Relaxed structures from a DFT study of these cases:
- N on Si's site with added H near the interface of Al2O3 on Si(001)
- N on Si's site near the interface of Al2O3 on Si(001)

They can include metastable forms and reference structures, such as a clean host or a free molecule. Learned potentials proposed many of the starting structures, and made any amorphous part.

A periodic cell (Al54H4NO93Si103, charge +1), relaxed in r2SCAN:
255
Lattice="10.8885 0 0 0 10.8885 0 0.0498 0.3116 31.9149" pbc="T T T"
O 1.433 4.249 0.061
O 4.013 7.108 0.126
Si 0.22 5.304 0.531
Si 5.086 5.933 0.535
Si 5.989 10.442 0.498
Si 8.358 2.59 0.551
Si 10.681 0.453 0.687
Si 2.547 3.199 0.713
Si 3.021 8.269 0.73
Si 7.721 8.78 0.66
Si 6.844 1.359 1.847
Si 1.358 6.978 1.818
Si 9.541 4.184 1.881
Si 6.781 6.991 1.852
Si 9.471 9.722 1.907
Si 1.41 1.564 1.973
Si 4.085 4.361 1.998
Si 4.292 9.7 2.008
Si 2.821 0.173 3.246
Si 5.496 2.861 3.165
Si 8.185 5.612 3.172
Si 0.013 8.335 3.188
Si 10.871 2.877 3.33
Si 2.685 5.682 3.326
Si 8.177 0.168 3.368
Si 5.521 8.292 3.384
Si 4.129 1.561 4.611
Si 6.834 4.245 4.557
Si 9.532 6.982 4.576
Si 1.394 9.698 4.567
Si 9.539 1.538 4.704
Si 1.352 4.273 4.656
Si 4.078 6.991 4.687
Si 6.846 9.671 4.727
Si 0.042 0.152 5.978
Si 5.449 0.183 6.015
Si 2.739 2.898 5.976
Si 8.172 2.936 6.007
Si 5.472 5.595 5.959
Si 10.884 5.642 5.993
Si 8.224 8.317 6.026
Si 2.721 8.365 6.005
Si 1.376 1.533 7.349
Si 4.101 4.262 7.32
Si 6.827 1.547 7.357
Si 9.532 4.3 7.383
Si 1.368 6.997 7.364
Si 6.816 6.966 7.35
Si 4.063 9.715 7.386
Si 9.585 9.695 7.36
Si 8.209 0.178 8.7
Si 5.451 2.914 8.685
Si 10.895 2.895 8.713
Si 2.754 5.618 8.691
Si 5.458 8.339 8.713
Si 0.028 8.357 8.745
Si 2.678 0.161 8.757
Si 8.193 5.677 8.759
Si 4.062 1.576 10.016
Si 1.373 4.276 10.047
Si 6.785 4.297 10.039
Si 9.537 1.529 10.104
Si 4.097 6.974 10.079
Si 9.534 7.087 10.141
Si 6.85 9.708 10.058
Si 1.299 9.711 10.178
Si 5.454 0.198 11.341
Si 2.716 2.883 11.406
Si 8.169 2.944 11.406
Si 0.019 5.654 11.392
Si 2.731 8.324 11.438
Si 5.504 5.641 11.459
Si 10.789 0.171 11.6
Si 8.181 8.458 11.569
Si 6.598 1.75 12.633
Si 4.153 4.188 12.708
Si 9.533 4.308 12.727
Si 4.172 9.699 12.688
Si 1.389 1.527 12.806
Si 1.355 6.969 12.794
Si 6.895 6.979 12.85
Si 9.349 9.856 13.182
Si 10.736 2.82 14.039
Si 2.792 5.536 14.038
Si 5.626 8.509 14.084
Si 2.823 10.983 14.065
Si 8.281 5.603 14.233
Si 10.855 8.312 14.2
Si 5.425 2.895 14.283
N 8.431 10.779 14.523
Si 4.185 7.036 15.229
Si 9.332 1.3 15.344
Si 1.36 4.134 15.34
Si 1.434 9.671 15.414
Si 7.122 9.838 15.508
Si 4.052 1.43 15.584
Si 6.862 4.253 15.579
Si 9.634 6.937 15.702
Si 0.377 0.579 16.42
Si 2.093 2.25 16.568
Si 5.712 6.003 16.642
Si 2.691 8.13 16.628
Si 0.532 5.777 16.762
Si 5.647 0.418 17.048
Si 7.973 2.667 16.982
Si 8.054 8.187 16.969
O 1.623 6.964 17.128
O 6.837 7.091 17.172
O 6.935 1.425 17.512
H 0.046 0.306 17.845
H 4.95 5.496 17.797
O 3.63 8.687 17.8
O 2.184 2.324 18.22
O 0.444 5.014 18.201
O 8.412 3.287 18.389
O 8.565 8.802 18.361
O 5.242 0.285 18.684
O 1.501 10.008 19.243
Al 1.633 0.826 19.293
Al 1.056 3.603 19.259
Al 7.039 0.849 19.41
Al 3.784 8.21 19.454
O 8.801 0.589 19.586
O 2.5 4.637 19.594
O 5.489 7.577 19.582
O 0.365 2.019 19.691
O 5.397 4.683 19.787
O 7.943 5.571 19.815
Al 1.183 6.025 19.755
Al 8.677 9.618 19.931
Al 6.276 6.102 20.048
O 2.277 7.447 19.982
Al 7.721 3.73 20.09
O 10.713 7.19 20.068
O 6.616 2.295 20.262
Al 0.884 8.764 20.342
O 6.938 10.136 20.319
Al 4.466 11.042 20.397
O 2.929 1.013 20.492
Al 9.854 1.557 20.632
Al 3.91 4.402 20.57
O 0.272 4.666 20.565
Al 9.149 6.593 20.682
O 4.32 9.35 20.694
O 10.2 9.613 20.799
Al 6.072 8.664 20.969
O 9.102 3.097 21.137
O 8.11 8.074 21.065
O 4.163 3.007 21.612
O 6.133 6.594 21.78
O 5.273 0.708 21.881
O 10.644 0.9 22.045
Al 2.842 1.882 22.047
Al 5.884 2.484 22.036
O 6.959 4.037 22.032
O 3.431 5.476 21.996
Al 10.468 4.419 22.149
O 1.412 9.187 22.096
O 9.103 5.659 22.21
O 1.555 3.1 22.354
Al 10.672 10.004 22.519
O 6.259 9.108 22.73
Al 4.678 6.442 22.753
O 7.4 1.645 22.869
Al 8.238 8.417 22.881
Al 6.704 10.905 22.89
Al 8.35 3.098 22.957
Al 2.202 4.623 22.976
O 0.747 5.585 23.05
Al 7.248 5.547 23.094
O 10.028 8.273 23.163
O 8.391 10.193 23.24
O 2.205 0.874 23.322
O 4.013 7.944 23.253
O 10.096 3.145 23.428
Al 2.458 8.749 23.403
Al 0.456 1.784 23.506
Al 0.048 6.973 23.949
O 7.687 7.121 23.95
O 5.325 2.706 23.951
O 5.516 5.542 23.98
O 10.786 10.787 24.245
O 7.982 4.322 24.298
Al 5.011 9.159 24.27
O 3.021 4.107 24.423
O 5.763 10.811 24.476
O 1.494 7.825 24.571
Al 4.784 4.176 24.704
O 3.234 9.744 24.71
Al 9.165 10.462 24.835
Al 2.179 0.423 25.081
Al 5.106 1.402 25.08
O 1.067 2.039 25.283
O 10.277 6.139 25.352
Al 8.893 5.043 25.587
Al 7.425 7.658 25.639
O 5.737 8.271 25.637
O 3.476 1.558 25.689
O 8.582 9.024 25.694
Al 2.342 3.14 25.85
O 8.579 0.59 26.179
Al 2.028 8.424 26.199
O 7.74 6.076 26.437
O 1.472 10.208 26.437
O 4.519 4.322 26.481
O 5.9 1.997 26.558
O 1.872 4.893 26.553
O 3.497 7.421 26.75
O 9.894 4.208 26.807
Al 0.303 5.731 26.913
Al 3.42 5.687 27.055
Al 7.38 1.353 27.175
O 0.825 7.507 27.182
Al 5.211 8.096 27.412
Al 8.252 9.735 27.358
Al 4.751 2.847 27.675
O 2.753 2.87 27.727
O 7.271 8.272 27.671
Al 0.433 10.851 27.735
Al 9.691 2.967 27.991
O 9.963 9.711 27.951
O 7.981 2.635 28.172
Al 7.633 6.572 28.163
O 7.076 10.871 28.216
O 10.639 1.512 28.329
O 5.675 6.526 28.259
O 4.705 9.41 28.375
O 9.457 6.873 28.52
Al 10.664 8.119 28.482
O 0.532 5.213 28.681
O 4.451 1.339 28.772
Al 1.927 4.181 28.85
O 3.338 5.264 28.837
Al 2.722 1.528 28.95
O 1.807 10.932 28.943
O 5.619 3.764 28.958
Al 5.473 10.739 29.115
O 7.975 5.214 29.293
Al 5.019 5.388 29.415
Al 7.303 3.623 29.524
Al 9.827 5.4 29.613
O 9.914 3.502 29.683
O 1.667 2.689 29.893
O 0.571 8.57 29.896
Al 10.87 2.071 30.172
Al 1.394 9.94 30.383
O 5.706 10.912 30.841
O 0.383 0.432 31.041
O 5.51 5.565 31.043
O 7.531 3.162 31.156
O 10.286 6.014 31.167
H 8.2 8.711 31.195
O 2.606 9.638 31.525
H 3.419 2.882 31.558
O 9.778 1.999 31.901

A periodic cell (Al54H4NO93Si103, charge +1), relaxed in r2SCAN:
255
Lattice="10.8885 0 0 0 10.8885 0 0.0498 0.3116 31.9149" pbc="T T T"
O 1.452 4.241 0.059
O 4.027 7.093 0.13
Si 0.235 5.292 0.535
Si 5.1 5.919 0.54
Si 6.003 10.428 0.503
Si 8.368 2.578 0.558
Si 10.695 0.441 0.691
Si 2.564 3.187 0.713
Si 3.033 8.255 0.733
Si 7.739 8.766 0.662
Si 1.376 6.961 1.828
Si 6.866 1.338 1.86
Si 9.561 4.168 1.887
Si 6.8 6.974 1.853
Si 9.49 9.706 1.911
Si 1.429 1.551 1.973
Si 4.105 4.344 2.003
Si 4.308 9.682 2.012
Si 2.841 0.16 3.249
Si 5.517 2.842 3.173
Si 8.204 5.595 3.177
Si 0.032 8.32 3.195
Si 0.006 2.861 3.336
Si 2.707 5.664 3.335
Si 8.204 0.145 3.383
Si 5.54 8.273 3.388
Si 4.154 1.54 4.619
Si 6.86 4.224 4.565
Si 9.553 6.963 4.582
Si 1.418 9.682 4.572
Si 9.573 1.517 4.715
Si 1.379 4.25 4.667
Si 4.106 6.968 4.699
Si 6.871 9.642 4.737
Si 0.084 0.139 5.995
Si 5.48 0.162 6.021
Si 2.772 2.878 5.989
Si 8.199 2.911 6.013
Si 0.017 5.623 5.995
Si 5.497 5.569 5.973
Si 8.242 8.282 6.043
Si 2.747 8.351 6.007
Si 4.137 4.231 7.343
Si 1.433 1.508 7.378
Si 6.852 1.528 7.369
Si 9.562 4.275 7.387
Si 6.847 6.917 7.38
Si 1.396 6.977 7.36
Si 4.097 9.692 7.392
Si 9.605 9.681 7.356
Si 8.236 0.157 8.706
Si 0.046 2.881 8.712
Si 5.486 2.887 8.716
Si 2.781 5.6 8.69
Si 0.052 8.344 8.726
Si 5.479 8.308 8.716
Si 2.766 0.156 8.794
Si 8.207 5.602 8.794
Si 4.179 1.529 10.107
Si 9.57 1.526 10.095
Si 1.422 4.248 10.053
Si 6.841 4.193 10.127
Si 4.131 6.931 10.088
Si 9.573 7.044 10.108
Si 1.355 9.679 10.147
Si 6.862 9.684 10.054
Si 2.775 2.867 11.415
Si 0.05 5.638 11.374
Si 2.753 8.294 11.427
Si 5.594 0.181 11.458
Si 10.863 0.177 11.529
Si 8.19 2.812 11.514
Si 5.533 5.597 11.47
Si 8.191 8.401 11.506
Si 9.542 4.312 12.696
Si 4.175 9.69 12.668
Si 1.415 1.53 12.802
Si 4.204 4.148 12.754
Si 1.352 6.97 12.785
Si 6.905 6.97 12.849
Si 7.011 1.341 13.037
Si 9.359 9.876 12.997
Si 10.783 2.888 14.008
Si 2.809 5.528 14.024
Si 5.586 8.482 14.063
Si 2.834 10.979 14.059
N 8.164 0.211 14.187
Si 8.289 5.597 14.224
Si 10.823 8.363 14.174
Si 5.525 2.807 14.275
Si 4.145 7.044 15.24
Si 9.293 1.464 15.278
Si 1.368 4.172 15.346
Si 1.413 9.692 15.396
Si 6.993 9.911 15.453
Si 4.022 1.454 15.585
Si 6.842 4.289 15.59
Si 9.629 6.964 15.669
Si 0.279 0.574 16.359
Si 2.032 2.255 16.543
Si 5.725 6.082 16.628
Si 2.66 8.158 16.629
Si 0.514 5.807 16.75
Si 8.092 8.28 16.898
Si 7.928 2.727 16.999
Si 5.587 0.473 17.061
O 1.598 6.992 17.141
O 6.816 7.251 17.056
O 6.908 1.452 17.505
H 10.788 0.312 17.773
H 5.048 5.594 17.841
O 3.6 8.719 17.8
O 2.127 2.31 18.195
O 0.409 5.036 18.185
O 8.56 8.887 18.304
O 8.403 3.295 18.414
O 5.214 0.321 18.698
Al 1 3.621 19.249
O 1.441 10.034 19.214
Al 1.602 0.845 19.295
Al 7.014 0.865 19.412
Al 3.768 8.214 19.445
O 8.774 0.609 19.593
O 2.453 4.636 19.595
O 5.475 7.584 19.569
O 0.331 2.034 19.692
Al 1.149 6.044 19.743
O 5.344 4.695 19.79
O 7.91 5.577 19.813
Al 8.658 9.636 19.913
O 2.251 7.463 19.971
Al 7.71 3.738 20.11
Al 6.24 6.101 20.052
O 10.682 7.213 20.052
O 6.595 2.312 20.266
Al 0.854 8.784 20.328
O 6.918 10.139 20.299
Al 4.435 11.053 20.406
O 2.894 1.02 20.498
O 0.212 4.695 20.546
Al 9.83 1.564 20.642
Al 3.864 4.407 20.574
Al 9.13 6.589 20.68
O 4.3 9.357 20.685
O 10.172 9.629 20.797
O 8.092 8.079 21.048
Al 6.056 8.672 20.957
O 9.089 3.105 21.156
O 4.129 3.012 21.617
O 6.109 6.606 21.778
O 5.26 0.714 21.876
O 10.626 0.909 22.048
Al 2.789 1.908 22.043
Al 5.858 2.493 22.038
O 6.938 4.046 22.032
O 3.402 5.489 21.997
Al 10.457 4.411 22.15
O 1.391 9.205 22.087
O 9.081 5.661 22.212
O 1.51 3.136 22.331
Al 10.645 10.012 22.516
O 6.241 9.117 22.72
Al 4.655 6.45 22.751
O 7.381 1.653 22.869
Al 8.217 8.424 22.869
Al 6.687 10.914 22.887
Al 8.329 3.107 22.968
Al 2.178 4.638 22.981
O 0.724 5.599 23.045
Al 7.23 5.556 23.095
O 10.008 8.281 23.158
O 8.374 10.199 23.234
O 2.17 0.907 23.329
O 3.993 7.952 23.251
O 10.073 3.147 23.448
Al 2.439 8.763 23.394
Al 0.416 1.773 23.534
Al 10.915 6.982 23.95
O 7.666 7.132 23.946
O 5.312 2.713 23.951
O 5.493 5.548 23.976
O 10.757 10.803 24.245
O 7.958 4.332 24.302
Al 4.995 9.168 24.265
O 3.001 4.099 24.416
O 5.754 10.817 24.476
O 1.476 7.84 24.567
Al 4.763 4.181 24.702
O 3.224 9.769 24.684
Al 9.138 10.469 24.835
Al 2.174 0.434 25.086
Al 5.098 1.41 25.082
O 1.05 2.039 25.305
O 10.262 6.14 25.351
Al 8.878 5.045 25.59
Al 7.408 7.664 25.639
O 5.719 8.279 25.636
O 3.468 1.567 25.693
O 8.563 9.03 25.692
Al 2.327 3.147 25.857
O 8.562 0.597 26.179
Al 2.005 8.419 26.203
O 7.728 6.082 26.438
O 1.464 10.207 26.433
O 4.5 4.325 26.479
O 1.861 4.902 26.54
O 5.891 2.004 26.56
O 9.879 4.208 26.809
O 3.48 7.426 26.751
Al 0.29 5.726 26.912
Al 3.403 5.691 27.059
Al 7.368 1.359 27.182
O 0.805 7.503 27.18
Al 5.199 8.1 27.414
Al 8.239 9.738 27.36
O 2.741 2.878 27.736
Al 4.74 2.851 27.678
O 7.258 8.274 27.67
Al 0.426 10.851 27.737
O 9.952 9.711 27.947
Al 9.684 2.967 27.998
O 7.973 2.635 28.183
Al 7.623 6.573 28.166
O 7.066 10.873 28.219
O 10.63 1.509 28.335
O 5.663 6.529 28.259
O 4.695 9.413 28.382
O 9.445 6.874 28.53
Al 10.651 8.12 28.482
O 0.524 5.209 28.679
O 4.443 1.341 28.775
O 3.326 5.267 28.842
Al 1.918 4.18 28.876
O 1.805 10.929 28.939
Al 2.714 1.529 28.954
O 5.611 3.766 28.959
Al 5.466 10.74 29.124
O 7.967 5.213 29.297
Al 5.01 5.39 29.418
Al 7.293 3.624 29.536
Al 9.821 5.399 29.621
O 9.913 3.501 29.689
O 1.659 2.682 29.903
O 0.571 8.57 29.887
Al 10.862 2.064 30.181
Al 1.402 9.933 30.382
O 5.712 10.909 30.848
O 0.392 0.422 31.043
O 5.517 5.555 31.043
O 7.537 3.157 31.166
O 10.299 6.005 31.173
H 8.224 8.704 31.197
O 2.612 9.616 31.523
H 3.434 2.874 31.553
O 9.787 1.986 31.901

A periodic cell (Al54H4NO93Si103, charge +1), relaxed in r2SCAN:
255
Lattice="10.8885 0 0 0 10.8885 0 0.0498 0.3116 31.9149" pbc="T T T"
O 1.51 4.267 0.003
O 4.088 7.106 0.102
Si 0.28 5.296 0.513
Si 5.15 5.924 0.521
Si 6.044 10.437 0.487
Si 8.401 2.581 0.55
Si 7.785 8.776 0.628
Si 10.735 0.437 0.681
Si 2.615 3.204 0.67
Si 3.083 8.263 0.696
Si 6.916 1.336 1.847
Si 1.432 6.965 1.797
Si 6.862 6.977 1.823
Si 1.488 1.559 1.935
Si 9.624 4.159 1.875
Si 9.541 9.7 1.887
Si 4.157 4.346 1.975
Si 4.357 9.682 1.992
Si 5.579 2.851 3.146
Si 2.903 0.174 3.225
Si 8.272 5.602 3.153
Si 0.096 8.326 3.167
Si 0.082 2.858 3.323
Si 2.77 5.671 3.305
Si 8.27 0.148 3.355
Si 5.606 8.277 3.363
Si 6.931 4.223 4.537
Si 1.485 9.685 4.544
Si 4.231 1.548 4.593
Si 1.461 4.256 4.645
Si 9.629 6.968 4.557
Si 9.647 1.502 4.692
Si 4.178 6.965 4.672
Si 6.951 9.647 4.707
Si 5.573 5.566 5.948
Si 0.154 0.125 5.984
Si 5.57 0.173 5.987
Si 2.867 2.892 5.969
Si 8.284 2.911 5.977
Si 0.103 5.634 5.967
Si 8.326 8.294 6.017
Si 2.822 8.354 5.974
Si 1.517 1.514 7.327
Si 6.952 1.529 7.344
Si 4.234 4.235 7.347
Si 9.651 4.277 7.341
Si 6.932 6.923 7.333
Si 1.486 6.977 7.344
Si 4.191 9.696 7.337
Si 9.7 9.651 7.369
Si 2.862 0.165 8.717
Si 8.328 0.152 8.689
Si 0.154 2.903 8.659
Si 5.617 2.901 8.712
Si 2.869 5.612 8.69
Si 8.312 5.624 8.733
Si 5.553 8.297 8.665
Si 0.156 8.303 8.759
Si 4.261 1.528 10.036
Si 9.704 1.543 10.03
Si 6.937 9.644 9.999
Si 1.504 4.259 10.051
Si 6.982 4.262 10.101
Si 4.223 6.949 10.09
Si 9.669 6.962 10.141
Si 1.509 9.69 10.101
Si 0.146 0.197 11.432
Si 5.636 0.152 11.356
Si 2.908 2.899 11.36
Si 8.363 2.877 11.431
Si 0.136 5.549 11.49
Si 5.649 5.637 11.469
Si 2.861 8.314 11.453
Si 8.288 8.372 11.454
Si 7.159 1.336 12.721
Si 1.603 1.532 12.734
Si 4.319 4.167 12.733
Si 4.322 9.676 12.721
Si 1.409 7.019 12.814
Si 9.443 9.967 12.786
Si 9.724 4.125 12.918
Si 7.029 6.973 12.889
N 8.365 0.318 13.545
Si 2.955 5.614 14.011
Si 2.905 10.974 14.04
Si 5.717 2.729 14.094
Si 5.696 8.477 14.18
Si 10.813 8.465 14.154
Si 0.263 2.673 14.285
Si 8.378 5.532 14.254
Si 8.389 0.502 15.328
Si 4.181 7.125 15.317
Si 1.584 4.323 15.417
Si 1.341 9.887 15.401
Si 4.285 1.408 15.464
Si 6.878 4.187 15.521
Si 9.586 7.028 15.655
Si 10.658 0.782 15.817
Si 6.789 9.681 15.983
Si 2.695 2.63 16.548
Si 5.659 5.867 16.623
Si 2.598 8.294 16.648
Si 0.483 5.914 16.729
Si 7.783 2.539 16.996
Si 7.937 7.998 17.129
Si 5.453 0.323 17.249
H 10.651 1.327 17.203
O 1.552 7.103 17.16
O 6.869 6.745 17.362
O 6.724 1.388 17.688
H 4.832 5.224 17.668
O 3.525 8.838 17.841
O 2.242 1.895 17.878
O 0.285 5.151 18.17
O 8.345 3.192 18.368
O 8.526 8.621 18.48
O 5.008 0.308 18.855
O 1.236 10.068 19.135
Al 1.574 0.844 19.174
Al 0.645 3.786 19.345
Al 6.92 0.836 19.516
O 0.296 2.082 19.549
O 5.43 7.614 19.543
Al 3.737 8.233 19.451
O 8.698 0.562 19.612
O 2.237 4.576 19.612
Al 1.063 6.152 19.707
O 5.164 4.773 19.756
O 7.859 5.512 19.853
Al 6.186 6.099 20.003
O 2.205 7.5 19.952
Al 8.584 9.562 19.974
Al 7.714 3.683 20.09
O 10.627 7.302 20.07
O 6.531 2.333 20.299
Al 0.765 8.847 20.323
O 6.855 10.088 20.343
O 2.733 1.007 20.52
O 10.809 4.889 20.533
Al 4.279 11.03 20.513
Al 9.82 1.509 20.596
Al 3.717 4.422 20.558
Al 9.132 6.503 20.706
O 4.208 9.319 20.769
O 10.095 9.664 20.848
Al 5.985 8.622 21.009
O 9.077 3.052 21.141
O 8.074 8.024 21.109
O 4.012 3.019 21.597
O 6.035 6.646 21.739
O 5.202 0.72 21.896
O 10.628 0.936 22.032
Al 2.576 2.012 21.986
Al 5.774 2.511 22.047
O 6.889 4.047 22.041
O 3.33 5.536 21.968
O 1.377 3.342 22.142
O 1.343 9.249 22.088
Al 10.461 4.394 22.214
O 9.023 5.623 22.282
Al 10.585 10.031 22.532
Al 4.607 6.459 22.733
O 6.166 9.121 22.754
O 7.329 1.653 22.875
Al 8.189 8.405 22.89
Al 6.632 10.916 22.889
Al 8.272 3.108 22.965
Al 2.13 4.71 22.977
Al 7.198 5.545 23.106
O 0.675 5.654 23.067
O 9.974 8.309 23.209
O 8.316 10.193 23.221
O 3.935 7.926 23.308
O 2.038 1.086 23.359
Al 2.405 8.782 23.383
O 10.021 3.123 23.489
Al 0.26 1.695 23.655
O 5.254 2.723 23.932
O 5.437 5.537 23.945
Al 10.874 7.015 23.994
O 7.602 7.129 23.963
O 7.901 4.315 24.327
Al 4.957 9.187 24.263
O 10.642 10.846 24.253
O 2.926 4.068 24.377
O 5.748 10.831 24.507
O 1.441 7.887 24.585
O 3.209 9.886 24.557
Al 4.692 4.183 24.683
Al 9.028 10.478 24.836
Al 2.177 0.476 25.087
Al 5.076 1.428 25.078
O 0.981 2.021 25.404
O 10.209 6.147 25.369
Al 8.825 5.046 25.603
O 3.445 1.606 25.704
Al 7.341 7.665 25.654
O 5.658 8.294 25.655
O 8.489 9.041 25.698
Al 2.267 3.169 25.875
O 8.518 0.62 26.18
Al 1.931 8.402 26.242
O 1.449 10.2 26.402
O 4.433 4.339 26.459
O 1.816 4.932 26.494
O 7.68 6.088 26.452
O 5.863 2.039 26.552
O 9.837 4.212 26.819
O 3.42 7.443 26.771
Al 0.243 5.712 26.921
Al 3.345 5.701 27.067
Al 7.327 1.376 27.186
O 0.74 7.495 27.194
Al 5.15 8.112 27.431
Al 8.194 9.742 27.372
Al 4.695 2.864 27.666
O 7.219 8.278 27.689
Al 0.399 10.86 27.71
O 2.695 2.909 27.752
O 9.921 9.716 27.931
Al 9.653 2.965 28.008
O 7.942 2.635 28.201
Al 7.586 6.577 28.182
O 7.022 10.881 28.21
O 10.597 1.503 28.341
O 5.618 6.535 28.256
O 4.653 9.421 28.403
Al 10.602 8.128 28.5
O 9.404 6.879 28.553
O 0.502 5.204 28.679
O 4.408 1.349 28.76
Al 2.68 1.533 28.944
O 5.573 3.772 28.948
O 3.287 5.278 28.852
O 1.785 10.926 28.904
Al 1.887 4.183 28.951
Al 5.433 10.753 29.128
O 7.939 5.208 29.298
Al 4.977 5.395 29.416
Al 7.252 3.628 29.547
Al 9.794 5.394 29.629
O 9.904 3.502 29.691
O 1.637 2.663 29.926
O 0.556 8.575 29.883
Al 10.835 2.049 30.184
Al 1.413 9.928 30.36
O 5.724 10.939 30.839
O 0.41 0.409 31.03
O 5.54 5.545 31.022
O 7.55 3.163 31.169
O 10.314 6.002 31.167
H 8.266 8.718 31.16
H 3.485 2.909 31.5
O 2.653 9.608 31.471
O 9.814 1.978 31.884
